Relaxed surfaces of BaSnAs2 (I-42d)

Miller indices refer to the conventional cell with roughly a = 7.8 Å, c = 8.0 Å. A slab's termination, or an adsorbate's site, needn't be the most stable one. Unless it was free, the lattice is the bulk crystal's, which may come from another functional.

A (112) slab (16 As, 8 Ba and 8 Sn atoms), relaxed in r2SCAN+rVV10 with the first 16 atoms held:
32
Lattice="6.8748 0 0 0 10.8702 0 0 0 26.8481" pbc="T T F"
As 0.346 0.378 11.228
As 3.784 7.775 11.228
As 4.381 3.095 11.691
As 0.944 5.057 11.691
Ba 3.438 0 12.292
Sn 0.001 2.718 12.292
Sn 3.438 5.435 12.292
Ba 0.001 8.153 12.292
As 1.206 2.34 14.556
As 4.643 5.813 14.556
As 1.803 8.531 15.019
As 5.241 10.492 15.019
Sn 0.86 0 15.62
Ba 4.298 2.718 15.62
Ba 0.86 5.435 15.62
Sn 4.298 8.153 15.62
Sn 2.709 8.33 8.797
Sn 6.146 10.693 8.797
As 3.55 0.183 8.855
Ba 1.369 2.473 8.902
Ba 4.806 5.68 8.902
As 0.112 7.969 8.855
As 4.649 2.455 9.268
As 1.211 5.697 9.268
As 1.943 0.395 18.013
As 6.237 3.295 17.975
As 2.799 4.858 17.975
As 5.381 7.758 18.013
Ba 5.336 0.191 18.506
Ba 1.899 7.962 18.506
Sn 1.621 2.828 19.242
Sn 5.058 5.324 19.242

A (112) slab (32 As, 16 Ba and 16 Sn atoms), relaxed in r2SCAN+rVV10 with the first 24 atoms held:
64
Lattice="10.8702 0 0 0 13.7496 0 0 0 29.1128" pbc="T T F"
Sn 2.718 -0.001 12.292
Ba 8.153 -0.001 12.292
Ba 0 3.437 12.292
Sn 5.435 3.437 12.292
Sn 2.718 6.874 12.292
Ba 8.153 6.874 12.292
Ba 0 10.311 12.292
Sn 5.435 10.311 12.292
As 5.813 2.232 14.556
As 2.34 5.669 14.556
As 5.813 9.106 14.556
As 2.34 12.544 14.556
As 10.492 1.634 15.019
As 8.531 5.071 15.019
As 10.492 8.509 15.019
As 8.531 11.946 15.019
Ba 2.718 2.577 15.62
Sn 8.153 2.577 15.62
Sn 0 6.015 15.62
Ba 5.435 6.015 15.62
Ba 2.718 9.452 15.62
Sn 8.153 9.452 15.62
Sn 0 12.889 15.62
Ba 5.435 12.889 15.62
As 2.078 1.01 7.669
As 5.047 4.522 8.064
Sn 10.853 7.313 8.639
Ba 1.965 4.142 8.727
As 8.235 13.489 8.69
Sn 7.449 4.741 8.792
Sn 10.709 0.688 8.859
As 8.224 7.164 8.905
As 0.052 9.975 8.856
Ba 5.26 1.467 9.04
Sn 8.631 11.018 9.074
Ba 2.518 11.892 9.115
As 9.606 3.134 9.165
Ba 5.16 7.601 9.292
As 7.948 3.31 11.131
As 0.462 6.379 11.135
As 7.72 9.844 11.171
As 0.348 13.386 11.239
As 3.144 9.347 11.507
As 5.01 12.789 11.463
As 3.099 2.534 11.642
As 5.174 6.003 12.15
As 0.498 4.463 17.747
As 7.691 7.846 17.723
As 3.321 0.557 17.978
As 7.762 1.48 18.043
As 4.778 11.035 18.02
As 0.329 11.717 18.016
As 3.247 7.52 18.115
As 4.965 3.934 18.185
Ba 7.935 11.797 18.601
Ba 0.217 1.344 18.676
Ba 0.004 8.306 18.672
Ba 8.151 4.779 18.799
Sn 2.864 5.141 19.039
Sn 5.358 8.74 18.956
Sn 5.335 1.58 19.397
Sn 2.698 12.115 19.374
As 7.689 8.485 20.12
As 0.483 5.044 20.154

A (001) slab (24 As, 12 Ba and 12 Sn atoms), relaxed in r2SCAN+rVV10 with the first 20 atoms held:
48
Lattice="7.6864 0 0 0 15.3728 0 0 0 28.4294" pbc="T T F"
Ba 0 0 12.11
Sn 3.843 3.843 12.11
Ba 0 7.686 12.11
Sn 3.843 11.53 12.11
As 5.765 2.456 13.162
As 1.922 5.23 13.162
As 5.765 10.142 13.162
As 1.922 12.917 13.162
Ba 3.843 0 14.215
Sn 0 3.843 14.215
Ba 3.843 7.686 14.215
Sn 0 11.53 14.215
As 1.387 1.922 15.267
As 6.299 5.765 15.267
As 1.387 9.608 15.267
As 6.299 13.451 15.267
Sn 0 0 16.32
Ba 3.843 3.843 16.32
Sn 0 7.686 16.32
Ba 3.843 11.53 16.32
Sn 0.657 1.194 8.244
Ba 3.598 4.216 8.495
As 5.756 1.514 8.638
As 1.589 14.285 9.034
As 1.038 6.225 9.066
As 6.324 6.701 9.057
Sn 3.228 7.819 9.439
Sn 3.899 15.355 9.779
Ba 0.083 11.699 10.282
Ba 7.315 3.817 10.529
As 2.471 1.94 10.904
As 4.918 6.176 11.125
As 2.369 9.568 11.219
As 5.173 13.613 11.249
As 5.598 9.006 17.111
As 2.345 6.494 17.295
As 2.088 14.212 17.445
As 6.026 1.647 17.531
Ba 7.466 11.503 18.104
Ba 7.592 4.498 18.264
Sn 3.928 0.486 18.599
Sn 3.945 8.056 19.01
As 2.433 10.254 19.19
As 3.111 4.946 19.345
As 2.416 2.626 19.55
As 5.153 13.716 19.568
Ba 0.275 0.139 19.951
Sn 2.784 12.634 20.096

A (111) slab (20 As, 10 Ba and 10 Sn atoms), relaxed in r2SCAN+rVV10 with the first 16 atoms held:
40
Lattice="10.8702 0 0 5.4351 10.0215 0 0 0 26.5808" pbc="T T F"
As 8.531 9.521 11.325
Sn 5.435 0.589 11.578
Ba 10.87 0.589 11.578
As 5.813 6.689 11.831
As 10.492 6.279 12.466
Sn 8.153 7.368 12.72
Ba 13.588 7.368 12.72
As 2.34 3.447 12.973
As 8.531 3.037 13.608
Ba 5.435 4.126 13.861
Sn 10.87 4.126 13.861
As 5.813 0.205 14.114
As 15.927 9.816 14.749
Ba 2.718 0.884 15.003
Sn 8.153 0.884 15.003
As 7.775 6.984 15.256
As 15.978 9.776 7.93
Ba 2.746 0.346 8.237
As 7.971 6.883 8.217
Sn 8.197 1.009 8.264
As 10.782 2.061 8.769
Sn 5.691 7.33 9.284
As 13.96 6.286 9.39
Ba 10.912 7.365 9.44
As 5.116 2.672 10.037
Ba 8.038 4.248 10.272
Sn 2.964 3.979 10.499
As 13.07 9.671 10.494
As 14.087 6.049 15.534
Ba 11.179 7.438 16.134
Sn 5.217 7.538 16.07
As 11.193 3.902 16.512
As 4.719 2.926 16.786
Ba 7.861 4.186 17.157
As 8.236 8.505 17.262
As 7.747 0.62 17.617
Sn 2.739 4.54 17.694
Ba 10.932 0.657 17.936
As 6.372 7.457 18.447
Sn 5.306 1.081 18.476

A (102) slab (24 As, 12 Ba and 12 Sn atoms), relaxed in r2SCAN+rVV10 with the first 16 atoms held:
48
Lattice="7.6864 0 0 0 17.5275 0 0 0 25.5442" pbc="T T F"
As 5.765 6.704 11.592
As 5.23 1.854 11.849
Ba 0 4.044 11.849
Sn 0 8.426 11.849
As 6.299 10.617 11.849
Sn 0 12.808 11.849
Ba 0 17.19 11.849
As 5.765 14.53 12.106
As 1.922 12.097 13.438
Sn 3.843 0.674 13.695
Ba 3.843 5.056 13.695
As 1.387 7.247 13.695
Ba 3.843 9.437 13.695
Sn 3.843 13.819 13.695
As 2.456 16.01 13.695
As 1.922 2.396 13.952
As 5.014 13.403 7.861
As 5.054 8.844 8.011
As 6.102 17.157 8.083
Ba 7.272 11.024 8.387
As 6.007 3.762 8.519
Ba 7.453 6.655 8.504
Sn 6.93 14.791 8.501
Sn 7.451 1.697 8.624
As 1.984 1.247 9.718
Sn 3.95 7.433 9.811
As 1.273 13.8 9.757
Sn 3.883 3.074 9.934
As 1.755 8.964 9.992
Ba 3.735 16.018 9.987
Ba 3.711 11.534 10.09
As 2.519 5.255 10.158
As 6.362 3.845 15.386
Ba 7.555 15.093 15.454
As 5.598 0.136 15.552
Sn 0.04 6.026 15.61
Ba 7.578 10.609 15.557
Sn 0.107 1.667 15.733
As 5.827 7.853 15.827
As 5.117 12.827 15.787
Sn 3.607 7.403 16.92
Ba 3.609 2.445 17.04
As 2.164 5.338 17.025
Sn 3.087 11.837 17.043
Ba 3.429 15.603 17.157
As 1.211 0.256 17.534
As 2.259 9.47 17.461
As 1.171 13.225 17.683

A (103) slab (16 As, 8 Ba and 8 Sn atoms), relaxed in r2SCAN+rVV10 with the first 13 atoms held:
32
Lattice="7.6864 0 0 3.8432 12.2741 0 0 0 26.0156" pbc="T T F"
As 5.765 5.996 11.379
Ba 7.686 8.664 11.525
As 5.23 10.83 11.854
Ba 3.843 0.722 12.184
As 1.922 3.39 12.33
Sn 3.843 5.054 12.843
As 2.456 7.22 13.173
Sn 3.843 9.386 13.502
As 9.608 11.05 14.015
Ba 7.686 1.443 14.161
As 5.23 3.609 14.491
Ba 7.686 5.776 14.82
As 5.765 8.444 14.966
As 6.995 7.96 8.193
As 2.262 0.574 8.551
Sn 7.446 10.602 8.649
As 8.8 6.502 8.994
Ba 3.575 3.664 9.324
Ba 3.947 8.233 9.814
As 9.606 10.749 10.005
Sn 0.151 0.107 10.054
As 6.424 2.274 10.471
Sn 7.778 4.517 10.693
As 6.355 12.143 15.434
Sn 7.842 9.955 15.639
Sn 3.733 2.034 16.174
Ba 3.715 6.277 16.509
As 1.735 3.718 16.705
Ba 3.635 10.675 17.018
As 9.036 8.316 17.188
As 5.91 1.229 17.419
Sn 6.884 3.587 17.404
